Relaxed point defects in In8Te12S3 (C2/c)

Each is one defect in a periodic cell, named by the atoms that it adds and removes. Nearby atoms may have rearranged, and its site needn't be the most stable one. Unless it was free, the lattice is the bulk crystal's, which may come from another functional.

One interstitial Te atom (In32S12Te49, charge +1, atomic moments summing to 0.6 μB), loosely relaxed in r2SCAN+rVV10:
93
Lattice="-14.4234 0 -0.028 0 14.45 0 -6.9242 7.225 -14.2768" pbc="T T T"
S -10.586 7.198 -14.063
Te -14.15 12.966 -14.071
S -17.888 14.406 -13.986
Te -7.007 16.774 -13.961
Te -14.143 9.406 -13.901
In -18.91 8.649 -13.107
In -8.919 13.178 -13.055
In -16.124 20.349 -13.086
Te -10.645 10.9 -12.885
In -11.745 15.916 -12.942
In -19.379 12.663 -12.751
Te -17.885 18.083 -12.785
In -12.137 20.04 -12.755
In -8.356 9.382 -12.167
Te -17.458 10.791 -12.129
In -15.603 16.49 -12.067
Te -10.271 18.117 -12.108
Te -7.366 5.489 -10.837
Te -19.196 6.997 -10.765
Te -12.127 14.237 -10.765
Te -15.909 7.403 -10.717
Te -12.846 7.457 -10.732
S -6.938 10.842 -10.745
Te -16.358 14.199 -10.704
Te -5.441 14.631 -10.734
Te -8.403 14.695 -10.744
S -14.279 18.067 -10.674
Te -9.307 7.36 -10.443
Te -10.889 10.842 -9.422
In -12.81 16.529 -9.37
Te -18.201 18.027 -9.383
In -5.656 9.289 -9.298
In -8.997 12.757 -8.777
In -16.234 5.4 -8.737
Te -17.753 10.808 -8.66
Te -10.554 18.146 -8.647
In -16.683 15.862 -8.498
In -12.306 5.965 -8.403
In -5.033 13.095 -8.41
In -9.583 9.017 -7.8
Te -14.246 9.405 -7.572
S -10.495 14.455 -7.519
Te -6.957 16.771 -7.458
S -17.78 7.091 -7.403
Te -14.24 12.933 -7.419
Te -7.076 5.617 -7.165
Te -14.266 15.894 -6.996
Te -6.956 8.604 -6.869
S -3.557 14.414 -6.889
Te -14.343 4.935 -6.807
S -10.935 7.236 -6.758
Te -7.12 12.279 -6.816
In -16.304 8.479 -5.961
In -11.776 12.94 -6.017
In -9.059 15.776 -5.955
Te -10.83 3.552 -5.679
In -4.627 5.707 -5.726
Te -3.58 10.77 -5.647
In -5.049 16.047 -5.575
In -12.518 9.038 -5.454
Te -10.307 10.708 -5.197
In -15.678 12.319 -5.032
Te -3.154 3.498 -4.938
In -8.594 5.108 -4.812
S -14.189 10.722 -3.779
Te -11.991 14.56 -3.738
Te -15.853 7.004 -3.581
Te -12.886 6.985 -3.557
Te -5.036 7.402 -3.565
Te -5.757 14.193 -3.568
Te -8.76 14.257 -3.593
Te -1.755 14.63 -3.591
Te -9.311 7.422 -3.492
S -7.214 3.536 -3.45
In -12.835 12.295 -2.376
In -5.788 5.132 -2.172
Te -3.886 10.819 -2.234
Te -11.146 3.568 -2.125
In -9.096 1.816 -1.591
Te -3.457 3.562 -1.574
In -2.022 8.918 -1.551
Te -10.634 10.702 -1.465
In -2.398 13.012 -1.434
In -5.182 1.292 -1.292
In -9.657 5.756 -1.29
In -12.433 8.497 -1.227
Te -14.369 5.014 -0.394
Te -7.129 12.157 -0.357
S -3.505 7.267 -0.254
S -10.638 14.451 -0.348
Te -14.419 1.395 -0.248
Te -7.23 8.707 -0.181
Te -14.331 12.84 -0.053

One interstitial Te atom (In32S12Te49, charge -1, atomic moments summing to 0.6 μB), loosely relaxed in r2SCAN+rVV10:
93
Lattice="-14.4234 0 -0.028 0 14.45 0 -6.9242 7.225 -14.2768" pbc="T T T"
Te -14.129 12.947 -14.141
S -17.855 14.406 -14.069
Te -6.93 20.183 -14.105
S -10.67 7.16 -14.005
Te -14.207 9.462 -13.935
Te -6.963 16.686 -13.911
In -18.931 8.666 -12.954
In -8.904 13.081 -13.035
In -16.116 20.323 -13.009
In -11.705 15.865 -12.944
Te -10.67 10.854 -12.794
In -19.335 12.714 -12.797
Te -17.87 18.079 -12.786
In -12.154 19.887 -12.733
In -8.397 9.258 -12.08
Te -17.436 10.84 -12.11
In -15.583 16.501 -12.076
Te -10.209 18.044 -12.088
Te -19.362 7.011 -10.772
Te -5.46 14.625 -10.761
Te -9.178 7.019 -10.669
Te -15.622 7.413 -10.707
Te -12.647 7.384 -10.717
S -7.004 10.807 -10.725
Te -12.156 14.202 -10.748
Te -16.382 14.257 -10.665
Te -8.432 14.606 -10.733
S -14.165 18.053 -10.743
Te -6.971 18.213 -10.661
Te -10.974 10.874 -9.362
Te -18.105 18.125 -9.426
In -5.62 9.283 -9.337
In -12.831 16.487 -9.342
In -16.242 5.546 -8.657
Te -17.751 10.862 -8.666
In -9.092 12.769 -8.685
Te -10.552 18.063 -8.619
In -9.497 8.702 -8.476
In -12.268 5.866 -8.371
In -5.06 13.126 -8.419
In -16.746 15.912 -8.425
Te -7.057 16.876 -7.889
Te -14.223 9.495 -7.519
S -17.759 7.224 -7.418
S -10.482 14.477 -7.368
Te -7.089 5.769 -7.339
Te -14.266 12.996 -7.3
Te -7.087 8.718 -6.961
Te -14.299 15.935 -6.955
S -10.801 7.251 -6.898
S -3.713 14.526 -6.872
Te -14.332 4.973 -6.762
Te -7.136 12.245 -6.823
In -16.277 8.564 -5.915
In -8.801 15.742 -5.913
In -4.667 5.78 -5.825
In -11.823 13.065 -5.798
Te -10.754 3.494 -5.671
Te -3.607 10.801 -5.659
In -5.416 16.255 -5.655
In -12.289 8.955 -5.639
Te -3.269 3.521 -5.088
In -8.559 5.169 -4.966
Te -10.373 10.826 -5.038
In -15.758 12.394 -4.941
S -7.129 3.614 -3.631
Te -15.827 7.014 -3.606
Te -12.873 7.026 -3.628
Te -9.25 7.442 -3.551
Te -5.005 7.426 -3.613
S -14.369 10.846 -3.584
Te -5.606 14.231 -3.561
Te -12.324 14.688 -3.604
Te -8.542 14.161 -3.516
Te -2.135 14.648 -3.53
Te -11.08 3.549 -2.186
In -5.727 5.133 -2.244
In -12.949 12.383 -2.235
Te -3.896 10.775 -2.142
In -9.21 1.631 -1.542
Te -3.478 3.526 -1.51
In -1.967 8.906 -1.523
Te -10.682 10.784 -1.501
In -9.615 5.749 -1.373
In -12.422 8.535 -1.284
In -2.422 12.971 -1.322
In -5.224 1.279 -1.226
Te -14.352 4.946 -0.399
Te -7.157 12.16 -0.352
S -3.466 7.202 -0.253
Te -14.417 1.461 -0.21
Te -7.202 8.684 -0.186
S -10.689 14.428 -0.233

One interstitial Te atom (In32S12Te49, charge -3, atomic moments summing to 0.6 μB), relaxed in r2SCAN+rVV10:
93
Lattice="-14.4234 0 -0.028 0 14.45 0 -6.9242 7.225 -14.2768" pbc="T T T"
S -10.648 7.148 -14.053
Te -14.099 13.026 -14.145
S -17.849 14.411 -14.06
Te -6.878 20.132 -14.145
Te -14.164 9.428 -13.923
Te -6.959 16.669 -13.934
In -8.926 13.091 -13.055
In -11.715 15.953 -12.966
In -16.208 20.231 -12.975
In -18.934 8.639 -12.878
Te -10.671 10.859 -12.843
In -19.348 12.73 -12.793
In -12.134 19.865 -12.775
Te -17.942 18.103 -12.517
In -8.41 9.277 -12.069
Te -17.437 10.853 -12.118
Te -10.156 18.07 -12.075
In -15.669 16.57 -12.003
Te -12.163 14.252 -10.783
Te -8.444 14.658 -10.78
Te -5.459 14.673 -10.768
Te -19.515 6.979 -10.749
Te -15.539 7.409 -10.75
Te -12.517 7.387 -10.733
S -7.016 10.834 -10.719
Te -9.259 7.071 -10.606
Te -16.375 14.28 -10.603
S -14.204 18.081 -10.637
Te -6.986 18.162 -10.645
Te -10.99 10.912 -9.419
In -5.637 9.287 -9.336
In -12.806 16.505 -9.315
Te -18.139 18.166 -9.03
In -16.057 5.467 -8.782
In -9.085 12.786 -8.753
Te -17.741 10.859 -8.695
Te -10.512 18.066 -8.614
In -9.535 8.791 -8.359
In -5.035 13.138 -8.449
In -12.209 5.887 -8.343
In -16.75 15.901 -8.329
Te -7.032 17.01 -8.092
S -17.673 7.169 -7.48
Te -14.209 9.461 -7.546
Te -7.082 5.735 -7.355
S -10.425 14.531 -7.405
Te -14.224 12.989 -7.345
Te -7.068 8.704 -6.945
Te -7.137 12.326 -6.854
Te -14.257 15.926 -6.929
S -10.825 7.289 -6.844
S -3.749 14.5 -6.823
Te -14.275 4.981 -6.737
In -16.285 8.537 -5.956
In -8.646 15.726 -5.958
In -4.583 5.697 -5.939
In -11.749 13.065 -5.89
Te -10.708 3.457 -5.678
Te -3.576 10.81 -5.685
In -5.561 16.184 -5.648
In -12.371 9.039 -5.537
Te -10.267 10.8 -5.39
Te -3.338 3.412 -4.995
In -8.546 5.169 -4.962
In -15.707 12.378 -4.981
Te -4.928 7.391 -3.706
S -14.271 10.804 -3.7
S -7.152 3.63 -3.578
Te -15.826 7 -3.631
Te -12.859 7.04 -3.595
Te -12.172 14.627 -3.633
Te -9.23 7.451 -3.548
Te -8.636 14.141 -3.471
Te -5.733 14.145 -3.511
Te -2.008 14.634 -3.544
In -5.72 5.172 -2.258
In -12.852 12.312 -2.277
Te -11.051 3.557 -2.158
Te -3.867 10.77 -2.169
Te -10.616 10.756 -1.713
Te -3.475 3.52 -1.604
In -9.207 1.619 -1.482
In -1.954 8.882 -1.546
In -9.587 5.767 -1.359
In -2.381 12.963 -1.357
In -5.212 1.275 -1.268
In -12.345 8.624 -1.28
Te -14.355 4.95 -0.405
S -3.49 7.237 -0.261
Te -7.204 12.129 -0.332
Te -14.406 1.442 -0.184
S -10.713 14.428 -0.195
Te -7.259 8.796 -0.141

One interstitial S atom (In32S13Te48, charge +2), loosely relaxed in r2SCAN+rVV10:
93
Lattice="-14.4234 0 -0.028 0 14.45 0 -6.9242 7.225 -14.2768" pbc="T T T"
Te -6.946 20.163 -14.196
S -10.81 21.566 -14.177
Te -14.189 12.919 -14.137
S -17.835 14.479 -14.064
Te -14.233 9.542 -13.972
Te -7.019 16.716 -13.963
Te -10.913 10.969 -13.098
In -8.904 13.046 -12.96
In -11.696 15.744 -12.968
In -16.169 20.468 -13.032
In -9.238 8.676 -12.851
In -19.093 8.656 -12.786
In -19.289 12.776 -12.845
Te -17.871 18.158 -12.773
Te -10.26 18.004 -12.257
In -12.645 19.338 -12.305
In -15.64 16.473 -12.195
Te -17.489 10.814 -12.146
S -8.205 10.745 -11.093
Te -5.354 6.869 -10.761
Te -12.459 7.293 -10.773
Te -12.259 14.144 -10.769
Te -8.275 14.748 -10.77
Te -9.377 6.888 -10.686
Te -15.537 7.508 -10.748
Te -16.416 14.278 -10.684
Te -5.275 14.693 -10.737
S -14.235 18.012 -10.718
S -6.431 10.943 -10.234
Te -10.306 10.923 -9.548
In -12.712 16.466 -9.361
Te -18.152 18.169 -9.405
In -5.195 8.909 -8.95
In -16.269 5.642 -8.799
Te -17.637 10.911 -8.578
Te -10.564 18.157 -8.594
In -8.89 13.166 -8.523
In -16.701 15.987 -8.48
In -9.365 8.536 -8.4
In -5.013 13.116 -8.398
In -12.31 5.959 -8.289
Te -14.2 9.468 -7.585
Te -7 16.787 -7.476
S -17.771 7.243 -7.375
Te -14.22 13.009 -7.411
S -10.576 14.621 -7.395
Te -7.053 5.623 -7.275
Te -14.268 15.975 -7.021
S -3.547 14.509 -6.891
Te -14.431 4.981 -6.833
S -10.868 7.365 -6.846
Te -7.057 8.593 -6.84
Te -7.044 12.351 -6.692
In -16.224 8.59 -5.891
In -11.834 13.054 -5.872
In -9.08 15.938 -5.839
In -4.642 5.802 -5.728
Te -10.908 3.65 -5.606
Te -3.519 10.848 -5.552
In -5.089 16.087 -5.583
In -12.403 9.226 -5.517
Te -10.251 10.896 -5.224
In -15.628 12.423 -5.005
Te -3.189 3.561 -4.94
In -8.609 5.213 -4.931
S -14.157 10.834 -3.741
S -7.259 3.63 -3.591
Te -15.667 7.026 -3.623
Te -12.677 7.114 -3.633
Te -9.38 7.499 -3.563
Te -5.2 7.507 -3.625
Te -5.861 14.234 -3.607
Te -12.12 14.674 -3.618
Te -1.778 14.712 -3.574
Te -8.884 14.323 -3.541
In -5.866 5.205 -2.284
Te -3.854 10.791 -2.274
Te -11.209 3.648 -2.235
In -12.871 12.372 -2.243
Te -3.545 3.615 -1.768
In -2.029 8.834 -1.554
In -9.343 1.772 -1.455
In -2.422 13.028 -1.467
In -5.3 1.36 -1.375
In -9.656 5.783 -1.377
Te -10.628 10.814 -1.445
In -12.424 8.611 -1.257
Te -14.367 4.941 -0.353
Te -14.44 1.474 -0.257
S -3.457 7.134 -0.281
Te -7.171 12.318 -0.349
Te -7.202 8.672 -0.226
S -10.824 14.531 -0.187

One interstitial S atom (In32S13Te48, charge +4), loosely relaxed in r2SCAN+rVV10:
93
Lattice="-14.4234 0 -0.028 0 14.45 0 -6.9242 7.225 -14.2768" pbc="T T T"
Te -6.932 19.886 -14.261
S -10.54 7.188 -14.132
Te -14.042 12.977 -14.081
Te -7.008 16.743 -13.971
Te -14.038 9.375 -13.904
S -17.927 14.292 -13.948
In -19.076 8.428 -13.064
In -8.93 13.279 -13.095
Te -10.638 10.978 -12.985
In -16.085 20.162 -12.979
In -11.754 15.865 -12.861
In -12.131 20.124 -12.884
Te -17.483 10.665 -12.776
In -19.564 12.488 -12.661
Te -17.928 18.005 -12.67
In -8.333 9.498 -12.323
In -15.654 16.371 -12.072
Te -10.232 18.187 -11.988
S -7.415 5.995 -10.949
S -6.86 10.962 -10.91
Te -12.744 7.465 -10.756
Te -5.338 14.612 -10.756
Te -8.312 14.743 -10.763
Te -15.563 7.365 -10.727
Te -16.43 14.117 -10.666
Te -12.162 14.166 -10.747
S -14.312 18.01 -10.744
Te -5.216 7.015 -10.581
Te -9.144 7.652 -10.38
Te -10.81 10.833 -9.466
In -12.933 16.447 -9.4
Te -18.17 18.054 -9.379
In -5.838 9.508 -9.185
Te -10.562 18.115 -9.227
In -9.09 12.933 -8.75
In -16.12 5.35 -8.745
Te -17.82 10.841 -8.626
In -16.721 15.835 -8.475
In -12.2 5.948 -8.401
In -5.077 13.154 -8.353
S -17.726 7.084 -7.552
In -9.64 9.194 -7.566
Te -14.205 9.411 -7.576
Te -14.244 12.904 -7.441
S -10.566 14.592 -7.409
Te -7.117 16.803 -7.423
Te -7.147 5.625 -7.217
Te -14.274 15.865 -6.999
Te -14.214 4.878 -6.827
Te -6.993 8.613 -6.79
Te -7.201 12.31 -6.831
S -3.635 14.483 -6.84
S -10.863 7.189 -6.744
In -16.316 8.479 -6.042
In -11.821 12.98 -5.976
In -4.621 5.696 -5.888
In -9.157 15.884 -5.765
Te -3.597 10.779 -5.621
In -5.155 16.165 -5.558
In -12.55 8.944 -5.413
Te -10.394 10.713 -5.118
Te -3.135 3.517 -5.026
In -15.653 12.318 -5.046
Te -10.857 3.578 -4.864
In -8.477 5.174 -4.743
Te -4.856 7.386 -3.669
S -14.279 10.668 -3.726
Te -16.155 14.659 -3.683
Te -16.023 6.98 -3.632
Te -8.725 14.151 -3.572
Te -5.737 14.2 -3.607
Te -12.042 14.464 -3.615
S -7.053 3.57 -3.499
Te -13.031 6.916 -3.549
Te -9.092 7.521 -3.457
Te -3.903 10.836 -2.368
In -12.842 12.16 -2.303
In -5.687 5.17 -2.199
Te -10.962 3.496 -1.928
In -1.933 9.021 -1.687
Te -3.375 3.576 -1.645
In -2.384 13.023 -1.551
In -5.13 1.337 -1.375
In -9.071 1.458 -1.401
Te -10.659 10.604 -1.378
In -9.532 5.894 -1.276
In -12.42 8.366 -1.22
Te -14.417 5.116 -0.465
Te -7.132 12.079 -0.378
Te -14.466 1.279 -0.325
S -3.48 7.431 -0.273
Te -7.189 8.719 -0.154
S -10.664 14.244 -0.222

One interstitial S atom (In32S13Te48, charge -2), relaxed in r2SCAN+rVV10:
93
Lattice="-14.4234 0 -0.028 0 14.45 0 -6.9242 7.225 -14.2768" pbc="T T T"
Te -14.119 12.976 -14.113
S -17.86 14.402 -14.059
Te -6.929 20.149 -14.093
S -10.675 7.153 -14.024
Te -14.204 9.439 -13.919
Te -6.989 16.673 -13.888
In -8.916 13.073 -13.045
In -16.122 20.335 -12.97
In -18.937 8.626 -12.893
In -11.685 15.912 -12.944
Te -10.674 10.842 -12.786
In -19.343 12.709 -12.79
Te -17.878 18.09 -12.683
In -12.125 19.839 -12.741
In -8.395 9.245 -12.062
Te -17.449 10.832 -12.095
Te -10.153 18.045 -12.065
In -15.575 16.501 -12.043
Te -19.521 6.969 -10.76
Te -12.113 14.218 -10.761
Te -8.481 14.632 -10.758
Te -5.517 14.643 -10.78
Te -15.547 7.436 -10.698
Te -12.543 7.367 -10.722
S -7.025 10.804 -10.703
Te -16.343 14.243 -10.651
S -14.146 18.053 -10.724
Te -9.226 7.001 -10.646
S -6.999 18.019 -10.515
Te -10.968 10.857 -9.361
Te -18.096 18.164 -9.439
In -5.66 9.258 -9.299
In -12.806 16.483 -9.331
In -16.198 5.549 -8.692
Te -17.768 10.854 -8.691
In -9.1 12.772 -8.7
Te -10.54 18.069 -8.618
In -5.052 13.138 -8.454
In -9.461 8.704 -8.425
In -16.753 15.935 -8.444
In -12.258 5.866 -8.337
Te -7.037 17.125 -8.316
Te -14.239 9.473 -7.523
Te -7.105 5.618 -7.368
S -17.762 7.198 -7.431
S -10.441 14.519 -7.373
Te -14.25 13.01 -7.313
Te -14.302 15.949 -6.959
S -10.811 7.269 -6.873
Te -7.088 8.707 -6.925
S -3.747 14.568 -6.903
Te -7.135 12.421 -6.812
Te -14.335 4.965 -6.749
In -8.573 15.734 -6.025
In -16.303 8.55 -5.923
In -4.685 5.755 -5.845
In -11.79 13.113 -5.814
In -5.571 16.248 -5.776
Te -10.71 3.429 -5.688
Te -3.597 10.818 -5.679
In -12.307 9 -5.624
Te -3.352 3.464 -5.116
Te -10.363 10.856 -5.08
In -8.57 5.14 -4.956
In -15.736 12.387 -4.947
Te -15.806 7.018 -3.607
Te -12.832 7.056 -3.608
Te -5.025 7.419 -3.631
S -14.344 10.825 -3.607
Te -5.636 14.224 -3.569
Te -12.299 14.688 -3.586
S -7.179 3.625 -3.543
Te -9.27 7.431 -3.549
Te -8.558 14.188 -3.518
Te -2.129 14.647 -3.548
In -5.732 5.142 -2.226
In -12.941 12.371 -2.239
Te -11.08 3.546 -2.148
Te -3.89 10.774 -2.14
In -9.204 1.621 -1.538
Te -3.492 3.516 -1.518
In -1.966 8.902 -1.528
In -9.599 5.742 -1.356
Te -10.691 10.798 -1.448
In -12.424 8.558 -1.251
In -2.416 12.978 -1.339
In -5.242 1.268 -1.246
Te -14.353 4.94 -0.403
S -3.474 7.215 -0.251
Te -7.171 12.15 -0.325
Te -14.416 1.438 -0.185
Te -7.206 8.721 -0.165
S -10.697 14.423 -0.203

One interstitial S atom (In32S13Te48, charge -4), loosely relaxed in r2SCAN+rVV10:
93
Lattice="-14.4234 0 -0.028 0 14.45 0 -6.9242 7.225 -14.2768" pbc="T T T"
Te -14.166 12.969 -14.164
S -10.623 7.216 -14.054
S -17.836 14.492 -14.065
Te -6.891 19.959 -14.076
Te -14.156 9.452 -13.969
In -18.969 8.741 -13.103
In -16.169 20.335 -13.108
Te -7.038 17.2 -12.981
In -8.926 13.213 -12.934
In -11.729 15.868 -12.921
Te -17.926 18.1 -12.878
In -19.234 12.735 -12.848
Te -10.594 10.889 -12.739
In -12.235 20.114 -12.746
In -8.274 9.28 -12.159
Te -17.362 10.831 -12.245
In -15.679 16.511 -12.127
Te -10.408 18.167 -12.076
Te -19.189 7.08 -10.82
S -6.919 10.855 -10.758
Te -12.452 14.239 -10.783
S -6.806 18.197 -10.819
Te -8.74 6.978 -10.731
Te -16.066 7.314 -10.665
Te -12.969 7.474 -10.733
Te -19.573 14.595 -10.703
Te -8.28 14.694 -10.671
S -14.38 18.081 -10.675
Te -16.486 14.353 -10.563
Te -18.664 18.145 -9.635
In -5.551 9.347 -9.359
Te -10.925 10.875 -9.406
In -12.898 16.549 -9.351
In -16.323 5.046 -8.778
In -9.001 12.771 -8.765
Te -10.569 18.121 -8.771
In -9.481 8.62 -8.635
Te -17.701 10.851 -8.581
In -12.329 5.937 -8.494
In -4.972 13.102 -8.277
In -16.785 16.291 -8.334
Te -14.262 9.421 -7.534
S -10.536 14.422 -7.477
Te -6.975 16.626 -7.485
Te -7.04 5.696 -7.357
S -17.703 7.064 -7.448
Te -14.28 13.058 -7.346
S -10.817 7.265 -7.02
Te -7.069 8.666 -7.036
Te -14.181 15.987 -6.89
Te -14.318 4.936 -6.831
Te -7.122 12.163 -6.813
S -3.526 14.5 -6.828
In -16.285 8.439 -5.92
In -11.84 12.95 -5.91
In -9.103 15.785 -5.946
Te -10.804 3.606 -5.76
In -4.644 5.774 -5.803
In -12.337 8.948 -5.62
Te -3.558 10.766 -5.483
In -5.1 16.075 -5.534
Te -3.174 3.54 -5.056
Te -10.324 10.775 -5.143
In -8.518 5.151 -4.975
In -15.686 12.375 -4.957
Te -12.851 6.928 -3.749
S -14.208 10.805 -3.716
S -7.131 3.614 -3.587
Te -15.738 7 -3.585
Te -9.311 7.432 -3.635
Te -5.011 7.43 -3.608
Te -8.807 14.265 -3.592
Te -12.129 14.587 -3.647
Te -5.744 14.19 -3.541
Te -1.798 14.664 -3.482
Te -11.122 3.618 -2.202
In -5.716 5.157 -2.225
Te -3.754 10.735 -2.217
In -12.861 12.285 -2.219
In -9.199 1.766 -1.557
Te -3.433 3.588 -1.488
Te -10.668 10.672 -1.529
In -9.68 5.844 -1.383
In -5.154 1.331 -1.31
In -1.535 9.048 -1.314
In -2.384 12.978 -1.348
In -12.887 8.487 -1.127
Te -14.352 5.353 -0.395
Te -7.168 12.199 -0.405
Te -14.396 1.531 -0.298
S -10.692 14.484 -0.336
S -3.417 7.321 -0.205
Te -7.228 8.712 -0.193

One interstitial S atom (In32S13Te48, charge +1, atomic moments summing to 0.6 μB), loosely relaxed in r2SCAN+rVV10:
93
Lattice="-14.4234 0 -0.028 0 14.45 0 -6.9242 7.225 -14.2768" pbc="T T T"
Te -6.924 20.185 -14.152
S -10.747 7.174 -14.088
Te -14.168 12.947 -14.131
S -17.821 14.497 -14.087
Te -14.22 9.514 -13.993
Te -6.982 16.734 -13.944
In -16.166 20.44 -13.069
Te -10.917 10.962 -13.008
In -11.637 15.765 -12.977
In -8.848 12.926 -12.88
In -19.019 8.687 -12.839
In -19.258 12.778 -12.833
Te -17.858 18.145 -12.827
In -9.123 8.759 -12.681
Te -10.228 18.04 -12.252
In -12.635 19.336 -12.282
Te -17.384 10.837 -12.209
In -15.631 16.472 -12.194
S -8.071 10.744 -11.007
Te -19.472 6.857 -10.812
Te -12.603 7.298 -10.767
Te -12.212 14.194 -10.764
Te -15.577 7.45 -10.726
Te -16.371 14.257 -10.714
Te -8.383 14.702 -10.733
Te -5.399 14.689 -10.747
S -14.237 18.012 -10.709
Te -9.325 6.876 -10.649
S -6.11 10.845 -10.632
Te -11 10.936 -9.326
In -12.727 16.476 -9.316
Te -18.164 18.12 -9.345
In -5.114 8.937 -9.01
In -16.308 5.599 -8.719
In -9.143 12.906 -8.663
In -9.496 8.735 -8.577
Te -10.566 18.167 -8.582
Te -17.586 10.939 -8.524
In -5.077 13.046 -8.474
In -16.724 15.91 -8.498
In -12.301 5.992 -8.284
Te -14.213 9.487 -7.529
Te -7.029 16.75 -7.52
S -17.779 7.264 -7.356
Te -14.263 13.003 -7.357
S -10.591 14.562 -7.386
Te -7.103 5.774 -7.348
Te -7.121 8.756 -7.012
Te -14.306 15.965 -6.999
S -10.791 7.373 -6.889
Te -7.16 12.207 -6.866
S -3.615 14.449 -6.923
Te -14.409 5.011 -6.798
In -9.07 15.885 -5.877
In -4.738 5.819 -5.76
In -16.231 8.592 -5.84
In -11.865 13.065 -5.819
In -5.085 16.123 -5.669
Te -10.87 3.637 -5.608
In -12.301 9.112 -5.594
Te -3.545 10.843 -5.5
Te -3.237 3.617 -4.965
In -8.585 5.241 -4.979
Te -10.314 10.914 -5.014
In -15.663 12.44 -4.939
S -14.224 10.859 -3.675
S -7.232 3.658 -3.629
Te -15.705 7.015 -3.589
Te -12.711 7.102 -3.627
Te -9.341 7.509 -3.571
Te -5.184 7.518 -3.618
Te -8.706 14.303 -3.58
Te -5.741 14.26 -3.625
Te -12.216 14.72 -3.614
Te -2.004 14.706 -3.553
Te -11.153 3.645 -2.259
In -5.849 5.205 -2.276
Te -3.837 10.782 -2.227
In -12.904 12.413 -2.243
Te -3.548 3.637 -1.679
In -9.284 1.752 -1.535
In -2.008 8.817 -1.499
Te -10.632 10.839 -1.515
In -9.632 5.797 -1.393
In -2.425 13.031 -1.368
In -5.237 1.342 -1.325
In -12.412 8.622 -1.279
Te -14.33 4.964 -0.368
Te -7.13 12.301 -0.352
Te -14.411 1.49 -0.231
S -3.4 7.106 -0.231
Te -7.16 8.688 -0.216
S -10.769 14.53 -0.241

One interstitial S atom (In32S13Te48, charge -1, atomic moments summing to 0.6 μB), loosely relaxed in r2SCAN+rVV10:
93
Lattice="-14.4234 0 -0.028 0 14.45 0 -6.9242 7.225 -14.2768" pbc="T T T"
Te -14.12 12.947 -14.142
Te -6.936 20.146 -14.121
S -10.669 7.144 -14.003
S -17.864 14.391 -14.029
Te -14.21 9.449 -13.938
Te -6.982 16.683 -13.91
In -8.911 13.049 -13.044
In -16.108 20.32 -12.979
In -18.947 8.615 -12.921
In -11.701 15.87 -12.938
Te -10.667 10.819 -12.804
In -19.352 12.681 -12.795
Te -17.878 18.088 -12.694
In -12.149 19.856 -12.727
In -8.39 9.228 -12.084
Te -17.452 10.808 -12.105
In -15.584 16.484 -12.061
Te -10.199 18.039 -12.091
Te -12.156 14.198 -10.753
Te -8.472 14.597 -10.752
Te -5.51 14.613 -10.779
Te -19.443 6.971 -10.734
Te -15.57 7.423 -10.695
Te -12.603 7.368 -10.713
S -7.029 10.81 -10.728
S -14.159 18.048 -10.748
Te -9.171 6.99 -10.64
Te -16.369 14.243 -10.645
S -6.932 17.885 -10.411
Te -10.997 10.845 -9.402
Te -18.077 18.165 -9.417
In -5.634 9.289 -9.337
In -12.842 16.478 -9.342
In -16.181 5.542 -8.662
Te -17.749 10.858 -8.68
In -9.128 12.743 -8.727
Te -10.555 18.063 -8.675
In -9.503 8.708 -8.454
In -5.053 13.104 -8.453
In -16.752 15.93 -8.438
In -12.249 5.869 -8.344
Te -7.107 17.268 -8.139
Te -14.223 9.484 -7.522
S -17.726 7.227 -7.432
S -10.454 14.489 -7.396
Te -7.094 5.928 -7.292
Te -14.254 13.008 -7.304
Te -14.308 15.946 -6.955
S -10.799 7.27 -6.872
Te -7.104 8.879 -6.924
S -3.779 14.566 -6.909
Te -7.155 12.3 -6.842
Te -14.306 4.963 -6.735
In -8.632 15.668 -6.009
In -16.271 8.561 -5.904
In -4.651 5.819 -5.825
In -11.802 13.099 -5.81
In -5.526 16.264 -5.77
Te -10.667 3.431 -5.734
Te -3.594 10.808 -5.661
In -12.307 9.007 -5.609
Te -3.336 3.504 -5.139
Te -10.359 10.853 -5.063
In -8.591 5.204 -4.959
In -15.731 12.39 -4.94
S -7.159 3.643 -3.64
Te -15.79 7.018 -3.593
Te -12.825 7.06 -3.597
Te -5.024 7.443 -3.602
S -14.331 10.837 -3.605
Te -5.609 14.243 -3.577
Te -2.134 14.647 -3.551
Te -12.314 14.696 -3.6
Te -9.297 7.449 -3.511
Te -8.548 14.152 -3.514
In -5.724 5.132 -2.26
Te -11.084 3.548 -2.166
In -12.916 12.377 -2.244
Te -3.889 10.767 -2.144
In -9.221 1.617 -1.544
Te -3.484 3.506 -1.528
In -1.985 8.884 -1.511
Te -10.678 10.784 -1.442
In -9.62 5.735 -1.336
In -2.427 12.975 -1.338
In -5.229 1.26 -1.227
In -12.409 8.549 -1.238
Te -14.359 4.926 -0.41
Te -7.164 12.15 -0.336
Te -14.419 1.429 -0.209
S -3.477 7.19 -0.244
Te -7.2 8.692 -0.174
S -10.688 14.407 -0.209
